Relaxed structures from a DFT study of these cases:
- interstitial F in W (Im-3m)
- a neutral W vacancy in W (Im-3m)
- F trapped at a vacancy in W (Im-3m)
- F migration by the interstitial mechanism in W (Im-3m)

They can include metastable forms, forms that only their symmetry keeps from distorting, and reference structures, such as a clean host or a free molecule. Many lattices were held, and may come from another functional. Learned potentials proposed many of the starting structures, and made any amorphous part.

A supercell (1 F and 108 W atoms), relaxed in r2SCAN:
109
Lattice="-9.5187 0 -9.5187 9.5187 -9.5187 0 -9.5187 -9.5187 0" pbc="T T T"
F -9.52 -17.45 -8.701
W -11.111 -14.273 -7.928
W -7.926 -14.273 -7.927
W -4.753 -14.275 -7.931
W -14.272 -11.107 -7.931
W -11.105 -11.103 -7.933
W -7.932 -11.103 -7.933
W -4.766 -11.107 -7.931
W -1.592 -11.109 -7.927
W -14.232 -7.932 -7.929
W -11.099 -7.932 -7.933
W -7.938 -7.932 -7.933
W -4.805 -7.932 -7.929
W -11.105 -4.761 -7.933
W -7.932 -4.761 -7.933
W -4.766 -4.756 -7.931
W -7.927 -1.59 -7.928
W -7.701 -17.45 -7.827
W -1.818 -7.932 -7.826
W -9.518 -9.52 -6.352
W -9.519 -6.344 -6.352
W -6.312 -15.853 -6.32
W -9.519 -12.686 -6.349
W -6.346 -12.694 -6.348
W -3.172 -12.688 -6.348
W -12.685 -9.521 -6.343
W -6.352 -9.521 -6.343
W -3.207 -9.53 -6.32
W 0 -9.535 -6.296
W -12.685 -6.342 -6.343
W -6.352 -6.342 -6.343
W -3.207 -6.334 -6.32
W 0 -6.327 -6.297
W -9.518 -3.178 -6.349
W -6.346 -3.169 -6.348
W -3.173 -3.176 -6.348
W -6.312 -0.011 -6.32
W -7.929 -14.278 -4.756
W -4.751 -14.273 -4.751
W -1.586 -14.272 -4.765
W -11.105 -11.11 -4.765
W -7.932 -11.11 -4.765
W -4.767 -11.11 -4.751
W -1.589 -11.103 -4.756
W 1.59 -11.103 -4.757
W -11.101 -7.932 -4.767
W -7.936 -7.932 -4.767
W -7.932 -4.753 -4.765
W -4.767 -4.754 -4.751
W -1.589 -4.76 -4.757
W -4.751 -1.591 -4.751
W -4.742 -17.45 -4.747
W -4.776 -7.932 -4.747
W -1.591 -7.932 -4.734
W 1.591 -7.931 -4.735
W -3.169 -15.861 -3.177
W -6.34 -12.7 -3.18
W -3.179 -12.682 -3.18
W 0 -12.674 -3.185
W -12.688 -9.521 -3.177
W -9.519 -9.522 -3.198
W -6.349 -9.521 -3.177
W -3.178 -9.517 -3.168
W 0 -9.513 -3.163
W 3.178 -9.517 -3.168
W 0 -6.351 -3.163
W -9.518 -6.341 -3.198
W -6.349 -6.342 -3.177
W -3.178 -6.346 -3.168
W 3.178 -6.346 -3.168
W -6.34 -3.164 -3.18
W -3.179 -3.181 -3.18
W 0 -3.189 -3.184
W -1.603 -17.451 -1.632
W -4.755 -14.276 -1.585
W -1.597 -14.244 -1.611
W 1.598 -14.244 -1.611
W -7.921 -11.138 -1.611
W -4.763 -11.106 -1.585
W -1.59 -11.1 -1.589
W 1.59 -11.1 -1.589
W 4.763 -11.106 -1.585
W -7.915 -7.931 -1.631
W -4.753 -7.932 -1.584
W -1.588 -7.932 -1.581
W 1.588 -7.932 -1.582
W 4.753 -7.931 -1.584
W -4.763 -4.757 -1.585
W -1.59 -4.763 -1.589
W 1.591 -4.763 -1.589
W -1.597 -1.619 -1.611
W 0 -15.646 -0.114
W 0 -0.217 -0.113
W -3.18 -15.859 -0.005
W -3.174 -12.685 0
W 3.174 -12.685 0
W 0 -12.648 -0.002
W -6.339 -9.523 -0.006
W -3.17 -9.518 0
W 0 -9.512 0
W 3.17 -9.518 0
W 6.339 -9.523 -0.006
W 0 -6.351 0.001
W -6.339 -6.34 -0.006
W -3.17 -6.346 0
W 3.17 -6.345 0
W -3.174 -3.179 0
W 0 -3.215 -0.002
W 3.174 -3.178 0

A supercell (1 F and 107 W atoms), relaxed in r2SCAN:
108
Lattice="-9.5187 0 -9.5187 9.5187 -9.5187 0 -9.5187 -9.5187 0" pbc="T T T"
F -9.528 -18.007 -9.517
W -7.901 -17.485 -7.897
W -11.104 -14.282 -7.933
W -7.935 -14.281 -7.933
W -4.76 -14.279 -7.936
W -14.271 -11.109 -7.931
W -11.106 -11.107 -7.933
W -7.933 -11.107 -7.933
W -4.768 -11.109 -7.931
W -1.58 -11.089 -7.935
W -1.618 -7.968 -7.896
W -14.269 -7.931 -7.931
W -11.105 -7.932 -7.933
W -7.934 -7.932 -7.933
W -4.769 -7.931 -7.931
W -11.105 -4.759 -7.933
W -7.934 -4.76 -7.933
W -4.76 -4.76 -7.936
W -7.94 -1.57 -7.936
W -6.353 -15.874 -6.352
W -3.164 -12.68 -6.356
W -3.167 -6.355 -6.352
W -6.356 -3.161 -6.356
W -3.178 -15.856 -6.341
W -9.519 -12.694 -6.348
W -6.34 -12.698 -6.339
W -12.693 -9.518 -6.344
W -9.519 -9.52 -6.347
W -6.345 -9.518 -6.344
W -3.17 -9.518 -6.349
W 0 -9.538 -6.332
W 0 -6.359 -6.347
W -9.519 -6.346 -6.348
W -6.342 -6.338 -6.341
W -9.519 -3.17 -6.348
W -3.18 -3.18 -6.34
W -6.35 0 -6.349
W -4.76 -17.454 -4.759
W -7.936 -14.278 -4.758
W -4.76 -14.277 -4.759
W -1.584 -14.278 -4.76
W -11.107 -11.109 -4.769
W -7.931 -11.109 -4.769
W -4.76 -11.108 -4.759
W -11.106 -7.931 -4.771
W -7.933 -7.931 -4.771
W -4.76 -7.936 -4.759
W -7.936 -4.76 -4.76
W -4.76 -4.758 -4.76
W -1.584 -4.76 -4.758
W -4.76 -1.589 -4.76
W -1.589 -11.109 -4.75
W 1.588 -11.109 -4.75
W -1.587 -7.931 -4.748
W 1.586 -7.931 -4.748
W -6.342 -15.856 -3.178
W -3.167 -15.874 -3.166
W -6.356 -12.68 -3.163
W -3.18 -12.698 -3.179
W -0.001 -12.694 -3.171
W -9.519 -9.538 -3.186
W -6.35 -9.519 -3.17
W -3.175 -9.518 -3.174
W -0.001 -9.52 -3.172
W 3.174 -9.518 -3.174
W -9.52 -6.36 -3.172
W -6.353 -6.356 -3.166
W -3.178 -6.338 -3.178
W -0.001 -6.345 -3.171
W -6.34 -3.18 -3.179
W -3.164 -3.162 -3.163
W -0.001 -3.17 -3.17
W -3.17 0 -3.17
W -1.618 -17.486 -1.623
W -4.76 -14.279 -1.583
W -1.585 -14.281 -1.585
W 1.584 -14.281 -1.585
W -7.94 -11.089 -1.583
W -4.752 -11.108 -1.588
W -1.587 -11.107 -1.586
W 1.586 -11.107 -1.586
W 4.751 -11.109 -1.588
W -7.902 -7.966 -1.622
W -4.75 -7.931 -1.587
W -1.586 -7.932 -1.585
W 1.585 -7.932 -1.585
W 4.749 -7.931 -1.587
W -4.76 -4.76 -1.583
W -1.586 -4.76 -1.585
W 1.585 -4.759 -1.585
W -1.58 -1.571 -1.583
W -0.001 -15.798 0
W -3.172 -12.695 0
W 0 -12.683 0
W 3.171 -12.695 0
W -6.337 -9.538 0
W -3.176 -9.52 0
W -0.001 -9.517 0
W 3.175 -9.52 0
W 6.335 -9.539 0
W -6.352 -6.362 0
W 6.351 -6.363 0
W -3.173 -6.344 0
W 0 -6.337 0
W 3.172 -6.344 0
W -3.17 -3.169 0
W 3.168 -3.169 0
W -0.001 -3.133 0
